Relaxed structures from a DFT study of the reaction Zn(C2H5)2(g) + H* → ZnC2H5* + C2H6(g) (exchange with a surface group; the molecule's C atom bonds to the surface group's H atom, and the rest of the molecule stays on the surface) at a surface P atom on H-covered InP(001)-2×2

They can include metastable forms and reference structures, such as a clean host or a free molecule. Learned potentials proposed many of the starting structures, and made any amorphous part.

A slab (C4H26In24P32Zn), relaxed in r2SCAN+rVV10 with the first 28 atoms held:
87
Lattice="11.7716 0 0 0 11.7716 0 0 0 27.5" pbc="T T F"
H 0.703 0.703 6
H 6.588 0.703 6
H 2.24 2.24 6
H 8.126 2.24 6
H 5.183 5.183 6
H 11.069 5.183 6
H 0.703 6.588 6
H 6.588 6.588 6
H 2.24 8.126 6
H 8.126 8.126 6
H 5.183 11.069 6
H 11.069 11.069 6
P 1.472 1.472 6.929
P 7.357 1.472 6.929
P 4.414 4.414 6.929
P 10.3 4.414 6.929
P 1.472 7.357 6.929
P 7.357 7.357 6.929
P 4.414 10.3 6.929
P 10.3 10.3 6.929
In 2.943 0 8.4
In 8.829 0 8.4
In 0 2.943 8.4
In 5.886 2.943 8.4
In 2.943 5.886 8.4
In 8.829 5.886 8.4
In 0 8.829 8.4
In 5.886 8.829 8.4
P 4.466 1.451 9.88
P 10.238 1.561 9.872
P 7.451 4.346 9.861
P 1.45 4.466 9.867
P 10.354 7.339 9.884
P 4.348 7.45 9.873
P 1.561 10.234 9.867
P 7.341 10.347 9.864
In 0.027 0.018 11.145
In 5.923 5.912 11.131
In 2.999 3.012 11.216
In 8.894 8.906 11.225
In 5.936 0.025 11.475
In 8.892 3.015 11.526
In 0.047 5.911 11.488
In 2.999 8.9 11.533
P 1.502 1.502 12.541
P 7.396 7.385 12.535
P 4.469 4.486 12.583
P 10.337 10.387 12.611
P 7.412 1.506 13.045
P 10.362 4.464 13.094
P 1.515 7.401 13.069
P 4.486 10.346 13.086
In 5.723 3.055 14.247
In 2.903 0.264 14.251
In 0.115 2.719 14.283
In 3.244 5.883 14.302
In 8.804 6.184 14.27
In 6.017 8.608 14.276
In 11.564 8.939 14.281
In 9.099 0.005 14.356
P 2.264 3.714 15.447
P 6.655 5.214 15.458
P 8.157 9.579 15.461
P 0.769 11.092 15.466
P 3.829 2.144 15.738
P 10.994 0.893 15.847
P 5.102 6.781 15.829
P 9.719 8.017 15.806
H 6.675 0.567 16.335
H 7.815 1.905 16.415
H 1.954 4.001 16.798
H 7.006 4.9 16.794
H 7.798 9.868 16.798
H 1.126 10.773 16.798
C 7.087 1.332 17.01
Zn 5.67 2.578 17.601
H 8.647 0.054 17.896
H 4.294 4.651 17.972
C 7.798 0.677 18.2
C 4.779 3.951 18.663
H 7.115 0.043 18.772
H 8.192 1.427 18.89
H 6.477 5.253 19.116
H 3.961 3.463 19.207
C 5.673 4.724 19.635
H 5.114 5.48 20.198
H 6.147 4.063 20.364

A slab (C4H26In24P32Zn), relaxed in r2SCAN+rVV10 with the first 28 atoms held:
87
Lattice="11.7716 0 0 0 11.7716 0 0 0 27.5" pbc="T T F"
H 0.703 0.703 6
H 6.588 0.703 6
H 2.24 2.24 6
H 8.126 2.24 6
H 5.183 5.183 6
H 11.069 5.183 6
H 0.703 6.588 6
H 6.588 6.588 6
H 2.24 8.126 6
H 8.126 8.126 6
H 5.183 11.069 6
H 11.069 11.069 6
P 1.472 1.472 6.929
P 7.357 1.472 6.929
P 4.414 4.414 6.929
P 10.3 4.414 6.929
P 1.472 7.357 6.929
P 7.357 7.357 6.929
P 4.414 10.3 6.929
P 10.3 10.3 6.929
In 2.943 0 8.4
In 8.829 0 8.4
In 0 2.943 8.4
In 5.886 2.943 8.4
In 2.943 5.886 8.4
In 8.829 5.886 8.4
In 0 8.829 8.4
In 5.886 8.829 8.4
P 4.466 1.451 9.88
P 10.238 1.562 9.872
P 7.452 4.347 9.862
P 1.45 4.466 9.867
P 10.353 7.338 9.884
P 4.348 7.451 9.873
P 1.561 10.235 9.867
P 7.341 10.347 9.864
In 0.027 0.019 11.146
In 5.924 5.913 11.131
In 3 3.012 11.215
In 8.893 8.905 11.225
In 5.937 0.025 11.475
In 8.893 3.016 11.528
In 0.046 5.912 11.488
In 2.999 8.901 11.533
P 1.502 1.503 12.542
P 7.396 7.385 12.538
P 4.47 4.486 12.581
P 10.335 10.387 12.61
P 7.411 1.507 13.046
P 10.362 4.465 13.096
P 1.513 7.402 13.067
P 4.486 10.347 13.086
In 5.722 3.058 14.249
In 2.903 0.264 14.253
In 0.116 2.72 14.286
In 3.243 5.884 14.297
In 8.803 6.183 14.275
In 6.016 8.609 14.278
In 11.562 8.939 14.28
In 9.099 0.005 14.356
P 2.267 3.717 15.449
P 6.652 5.215 15.465
P 8.157 9.58 15.463
P 0.768 11.089 15.464
P 3.83 2.145 15.737
P 10.996 0.892 15.847
P 5.096 6.783 15.827
P 9.72 8.019 15.809
H 6.629 0.503 16.398
H 7.749 1.859 16.374
H 1.963 4.01 16.801
H 6.992 4.897 16.803
H 7.801 9.873 16.8
H 1.118 10.764 16.795
C 7.061 1.296 17.026
Zn 5.646 2.528 17.644
H 8.67 0.052 17.872
H 4.377 4.661 18.063
C 7.846 0.697 18.198
H 2.791 2.745 18.741
C 4.687 3.84 18.723
H 8.291 1.48 18.817
H 7.202 0.102 18.851
C 3.466 3.253 19.437
H 5.367 4.291 19.453
H 2.879 4.019 19.956
H 3.757 2.512 20.186

A slab (C4H26In24P32Zn), relaxed in r2SCAN+rVV10 with the first 28 atoms held:
87
Lattice="11.7716 0 0 0 11.7716 0 0 0 27.5" pbc="T T F"
H 0.703 0.703 6
H 6.588 0.703 6
H 2.24 2.24 6
H 8.126 2.24 6
H 5.183 5.183 6
H 11.069 5.183 6
H 0.703 6.588 6
H 6.588 6.588 6
H 2.24 8.126 6
H 8.126 8.126 6
H 5.183 11.069 6
H 11.069 11.069 6
P 1.472 1.472 6.929
P 7.357 1.472 6.929
P 4.414 4.414 6.929
P 10.3 4.414 6.929
P 1.472 7.357 6.929
P 7.357 7.357 6.929
P 4.414 10.3 6.929
P 10.3 10.3 6.929
In 2.943 0 8.4
In 8.829 0 8.4
In 0 2.943 8.4
In 5.886 2.943 8.4
In 2.943 5.886 8.4
In 8.829 5.886 8.4
In 0 8.829 8.4
In 5.886 8.829 8.4
P 4.467 1.451 9.879
P 10.233 1.566 9.876
P 7.45 4.348 9.864
P 1.45 4.467 9.867
P 10.353 7.337 9.878
P 4.35 7.449 9.877
P 1.567 10.231 9.862
P 7.336 10.353 9.867
In 0.037 0.024 11.131
In 5.922 5.91 11.14
In 2.999 3.01 11.213
In 8.888 8.899 11.213
In 5.932 0.03 11.485
In 8.885 3.021 11.538
In 0.042 5.912 11.485
In 3.003 8.903 11.536
P 1.503 1.501 12.537
P 7.397 7.388 12.541
P 4.476 4.47 12.586
P 10.362 10.364 12.582
P 7.401 1.515 13.068
P 10.359 4.472 13.099
P 1.512 7.4 13.061
P 4.474 10.361 13.094
In 2.91 0.304 14.277
In 0.118 2.723 14.276
In 5.681 3.044 14.294
In 3.211 5.853 14.283
In 8.808 6.197 14.282
In 6.031 8.643 14.268
In 11.575 8.941 14.286
In 9.13 11.765 14.291
P 2.262 3.697 15.451
P 6.653 5.214 15.455
P 8.17 9.603 15.452
P 0.767 11.1 15.461
P 10.98 0.894 15.825
P 3.825 2.139 15.814
P 5.091 6.782 15.766
P 9.725 8.036 15.813
H 1.933 4.028 16.786
H 6.967 4.92 16.809
H 7.819 9.908 16.788
H 1.103 10.78 16.798
H 7.551 7.593 17.904
H 4.203 4.33 17.956
H 3.053 5.567 18.406
Zn 5.38 6.478 18.506
H 6.403 8.759 18.518
C 4.007 5.111 18.703
C 6.828 7.765 18.712
H 3.094 3.723 20.138
C 3.881 4.483 20.093
C 7.545 7.752 20.064
H 8.344 8.499 20.119
H 8.002 6.781 20.266
H 4.811 4.001 20.403
H 3.646 5.232 20.852
H 6.858 7.955 20.889

A slab (C2H20In24P32Zn), relaxed in r2SCAN+rVV10 with the first 28 atoms held:
79
Lattice="11.7716 0 0 0 11.7716 0 0 0 27.5" pbc="T T F"
H 0.703 0.703 6
H 6.588 0.703 6
H 2.24 2.24 6
H 8.126 2.24 6
H 5.183 5.183 6
H 11.069 5.183 6
H 0.703 6.588 6
H 6.588 6.588 6
H 2.24 8.126 6
H 8.126 8.126 6
H 5.183 11.069 6
H 11.069 11.069 6
P 1.472 1.472 6.929
P 7.357 1.472 6.929
P 4.414 4.414 6.929
P 10.3 4.414 6.929
P 1.472 7.357 6.929
P 7.357 7.357 6.929
P 4.414 10.3 6.929
P 10.3 10.3 6.929
In 2.943 0 8.4
In 8.829 0 8.4
In 0 2.943 8.4
In 5.886 2.943 8.4
In 2.943 5.886 8.4
In 8.829 5.886 8.4
In 0 8.829 8.4
In 5.886 8.829 8.4
P 4.467 1.45 9.878
P 10.237 1.563 9.876
P 7.452 4.347 9.864
P 1.446 4.469 9.864
P 10.349 7.339 9.88
P 4.35 7.452 9.877
P 1.566 10.233 9.863
P 7.337 10.35 9.868
In 0.038 0.023 11.137
In 5.924 5.911 11.138
In 2.991 3.007 11.208
In 8.883 8.896 11.223
In 5.933 0.028 11.483
In 8.89 3.019 11.536
In 0.041 5.914 11.482
In 3.003 8.907 11.536
P 1.51 1.496 12.546
P 4.464 4.475 12.567
P 7.399 7.375 12.552
P 10.362 10.361 12.587
P 7.404 1.511 13.056
P 10.367 4.469 13.097
P 1.508 7.405 13.057
P 4.476 10.361 13.098
In 2.925 0.312 14.29
In 0.125 2.727 14.277
In 5.715 3.085 14.263
In 3.224 5.871 14.269
In 8.806 6.174 14.293
In 6.022 8.628 14.27
In 11.577 8.943 14.293
In 9.131 11.77 14.288
P 2.278 3.711 15.444
P 8.167 9.598 15.447
P 6.713 5.157 15.504
P 0.773 11.106 15.466
P 10.982 0.898 15.825
P 3.856 2.168 15.798
P 5.114 6.746 15.769
P 9.721 8.033 15.812
H 1.94 4.037 16.78
H 7.818 9.918 16.781
H 1.103 10.784 16.804
Zn 6.191 5.03 17.684
H 3.727 3.719 18.983
H 3.486 5.461 19.081
C 4.022 4.62 19.527
C 5.539 4.834 19.488
H 6.06 3.996 19.958
H 5.818 5.731 20.047
H 3.661 4.511 20.554
